Relaxed surfaces of ZrPa2N3 (Immm)

Miller indices refer to the conventional cell with roughly a = 4.1 Å, b = 3.3 Å, c = 12.5 Å. A slab's termination, or an adsorbate's site, needn't be the most stable one. Unless it was free, the lattice is the bulk crystal's, which may come from another functional.

A (011) slab (9 N, 6 Pa and 3 Zr atoms), relaxed in RPBE:
18
Lattice="4.1489 0 0 -2.0745 6.7144 0 0 0 24.3417" pbc="T T F"
Pa 2.074 2.33 8.03
N 2.074 4.414 8.581
Zr 2.074 6.592 8.663
N 2.074 0.16 9.024
N 0 2.265 9.081
Pa 0 4.466 9.988
Pa 2.074 1.439 11.14
N 2.074 3.647 11.66
N 0 5.859 12.171
Zr 2.074 5.859 12.171
N 0 1.356 12.682
Pa 0 3.564 13.202
Pa 2.074 0.538 14.353
N 2.074 2.738 15.26
N 0 4.844 15.318
Zr 2.074 5.125 15.679
N 0 0.59 15.761
Pa 0 2.674 16.311

A (011) slab with N added as an adsorbate (19 N, 12 Pa and 6 Zr atoms), relaxed in RPBE with the first 22 atoms held:
37
Lattice="2.0745 6.7144 0 -8.2979 0 0 0 0 24.3417" pbc="T T F"
Pa -6.223 2.33 6.78
Pa -2.074 2.33 6.78
N -6.223 4.414 7.331
N -2.074 4.414 7.331
Zr -6.223 6.592 7.413
Zr -2.074 6.592 7.413
N -6.223 0.16 7.774
N -2.074 0.16 7.774
N -4.149 2.265 7.831
N 0 2.265 7.831
Pa -4.149 4.466 8.738
Pa 0 4.466 8.738
Pa -6.223 1.439 9.89
Pa -2.074 1.439 9.89
N -6.223 3.647 10.41
N -2.074 3.647 10.41
Zr -6.223 5.859 10.921
N -4.149 5.859 10.921
Zr -2.074 5.859 10.921
N 0 5.859 10.921
N -4.149 1.356 11.432
N 0 1.356 11.432
Pa -4.008 3.547 11.988
Pa -0.136 3.537 11.981
Pa -2.053 0.499 13.095
Pa -6.243 0.592 13.302
N -2.124 2.696 13.479
N -0.006 4.608 14.094
N -4.135 4.759 14.15
Zr -6.228 4.889 14.419
N -0.074 0.385 14.508
N -4.038 0.47 14.518
Zr -2.055 5.02 14.535
N -6.227 2.595 15.02
Pa -0.179 2.511 15.293
Pa -3.958 2.562 15.274
N -2.045 3.397 16.08

A (011) slab (18 N, 12 Pa and 6 Zr atoms), relaxed in RPBE with the first 22 atoms held:
36
Lattice="2.0745 6.7144 0 -8.2979 0 0 0 0 24.3417" pbc="T T F"
Pa -6.223 2.33 6.78
Pa -2.074 2.33 6.78
N -6.223 4.414 7.331
N -2.074 4.414 7.331
Zr -6.223 6.592 7.413
Zr -2.074 6.592 7.413
N -6.223 0.16 7.774
N -2.074 0.16 7.774
N -4.149 2.265 7.831
N 0 2.265 7.831
Pa -4.149 4.466 8.738
Pa 0 4.466 8.738
Pa -6.223 1.439 9.89
Pa -2.074 1.439 9.89
N -6.223 3.647 10.41
N -2.074 3.647 10.41
Zr -6.223 5.859 10.921
N -4.149 5.859 10.921
Zr -2.074 5.859 10.921
N 0 5.859 10.921
N -4.149 1.356 11.432
N 0 1.356 11.432
Pa -4.078 3.551 11.98
Pa -0.07 3.551 11.98
Pa -6.238 0.551 13.073
Pa -2.07 0.574 13.088
N -2.086 2.717 13.805
N 0.034 4.731 14.113
N -4.186 4.754 14.117
Zr -2.08 5.095 14.387
N -4.16 0.553 14.511
N 0.018 0.569 14.524
Zr -6.223 5.115 14.512
Pa -4.175 2.629 15.199
Pa 0.023 2.642 15.21
N -6.224 3.235 15.722

A (010) slab (15 N, 10 Pa and 5 Zr atoms), relaxed in RPBE:
30
Lattice="4.1489 0 0 0 12.9941 0 0 0 22.2791" pbc="T T F"
Zr 0 0 7.534
N 2.074 0 7.982
N 0 2.174 7.999
Pa 0 4.368 7.955
Pa 0 8.626 7.955
N 0 10.82 7.999
N 0 6.497 8.641
N 2.074 4.215 9.053
N 2.074 8.779 9.053
Pa 2.074 1.874 9.366
Pa 2.074 11.12 9.366
Zr 2.074 6.497 9.542
Zr 0 0 11.14
N 2.074 0 11.14
N 0 2.205 11.14
Pa 0 4.338 11.14
Pa 0 8.656 11.14
N 0 10.79 11.14
Zr 2.074 6.497 12.737
Pa 2.074 1.874 12.913
Pa 2.074 11.12 12.913
N 2.074 4.215 13.226
N 2.074 8.779 13.226
N 0 6.497 13.638
N 2.074 0 14.297
N 0 2.174 14.28
Pa 0 4.368 14.324
Pa 0 8.626 14.324
N 0 10.82 14.28
Zr 0 0 14.745

A (010) slab with N added as an adsorbate (31 N, 20 Pa and 10 Zr atoms), relaxed in RPBE with the first 36 atoms held:
61
Lattice="8.2979 0 0 0 12.9941 0 0 0 22.2791" pbc="T T F"
Zr 0 0 6.284
Zr 4.149 0 6.284
N 2.074 0 6.732
N 6.223 0 6.732
N 0 2.174 6.749
N 4.149 2.174 6.749
Pa 0 4.368 6.705
Pa 4.149 4.368 6.705
Pa 0 8.626 6.705
Pa 4.149 8.626 6.705
N 0 10.82 6.749
N 4.149 10.82 6.749
N 0 6.497 7.391
N 4.149 6.497 7.391
N 2.074 4.215 7.803
N 6.223 4.215 7.803
N 2.074 8.779 7.803
N 6.223 8.779 7.803
Pa 2.074 1.874 8.116
Pa 6.223 1.874 8.116
Pa 2.074 11.12 8.116
Pa 6.223 11.12 8.116
Zr 2.074 6.497 8.292
Zr 6.223 6.497 8.292
Zr 0 0 9.89
N 2.074 0 9.89
Zr 4.149 0 9.89
N 6.223 0 9.89
N 0 2.205 9.89
N 4.149 2.205 9.89
Pa 0 4.338 9.89
Pa 4.149 4.338 9.89
Pa 0 8.656 9.89
Pa 4.149 8.656 9.89
N 0 10.79 9.89
N 4.149 10.79 9.89
Zr 2.177 6.441 11.525
Zr 6.105 6.655 11.54
Pa 6.22 1.833 11.625
N 6.116 4.246 11.587
Pa 2.083 1.945 11.705
N 2.163 4.211 11.721
Pa 2.087 11.146 11.672
N 2.13 8.793 11.84
Pa 6.243 10.975 11.766
N 8.285 6.595 12.014
N 4.115 6.555 12.682
N 6.24 8.726 12.847
N 4.236 2.139 13.016
N 8.271 2.154 12.988
N 0.117 10.795 13.018
N 4.076 10.83 13.046
N 6.24 12.873 13.023
N 2.09 0.044 13.055
Pa 8.02 4.409 13.13
Pa 0.109 8.598 13.141
Pa 4.457 4.372 13.303
Pa 4.065 8.664 13.284
Zr 0.011 0.017 13.479
Zr 4.166 0.009 13.495
N 6.307 4.652 14.292

A (010) slab (30 N, 20 Pa and 10 Zr atoms), relaxed in RPBE with the first 36 atoms held:
60
Lattice="8.2979 0 0 0 12.9941 0 0 0 22.2791" pbc="T T F"
Zr 0 0 6.284
Zr 4.149 0 6.284
N 2.074 0 6.732
N 6.223 0 6.732
N 0 2.174 6.749
N 4.149 2.174 6.749
Pa 0 4.368 6.705
Pa 4.149 4.368 6.705
Pa 0 8.626 6.705
Pa 4.149 8.626 6.705
N 0 10.82 6.749
N 4.149 10.82 6.749
N 0 6.497 7.391
N 4.149 6.497 7.391
N 2.074 4.215 7.803
N 6.223 4.215 7.803
N 2.074 8.779 7.803
N 6.223 8.779 7.803
Pa 2.074 1.874 8.116
Pa 6.223 1.874 8.116
Pa 2.074 11.12 8.116
Pa 6.223 11.12 8.116
Zr 2.074 6.497 8.292
Zr 6.223 6.497 8.292
Zr 0 0 9.89
N 2.074 0 9.89
Zr 4.149 0 9.89
N 6.223 0 9.89
N 0 2.205 9.89
N 4.149 2.205 9.89
Pa 0 4.338 9.89
Pa 4.149 4.338 9.89
Pa 0 8.656 9.89
Pa 4.149 8.656 9.89
N 0 10.79 9.89
N 4.149 10.79 9.89
Zr 2.2 6.369 11.621
Zr 6.097 6.626 11.621
Pa 6.216 1.854 11.654
Pa 2.061 2.01 11.749
Pa 2.082 11.139 11.654
N 6.162 4.251 11.801
N 2.135 8.742 11.799
Pa 6.235 10.981 11.751
N 0 6.495 12.101
N 2.061 4.287 12.805
N 4.148 6.497 12.777
N 6.236 8.707 12.811
N 2.072 0.117 13.013
N 4.254 2.155 13.041
N 8.173 2.192 13.02
N 0.125 10.8 13.02
N 4.044 10.839 13.041
N 6.225 12.876 13.012
Pa 8.189 4.402 13.124
Pa 0.109 8.591 13.125
Pa 4.235 4.33 13.262
Pa 4.061 8.664 13.263
Zr 0 -0.001 13.456
Zr 4.148 0 13.472
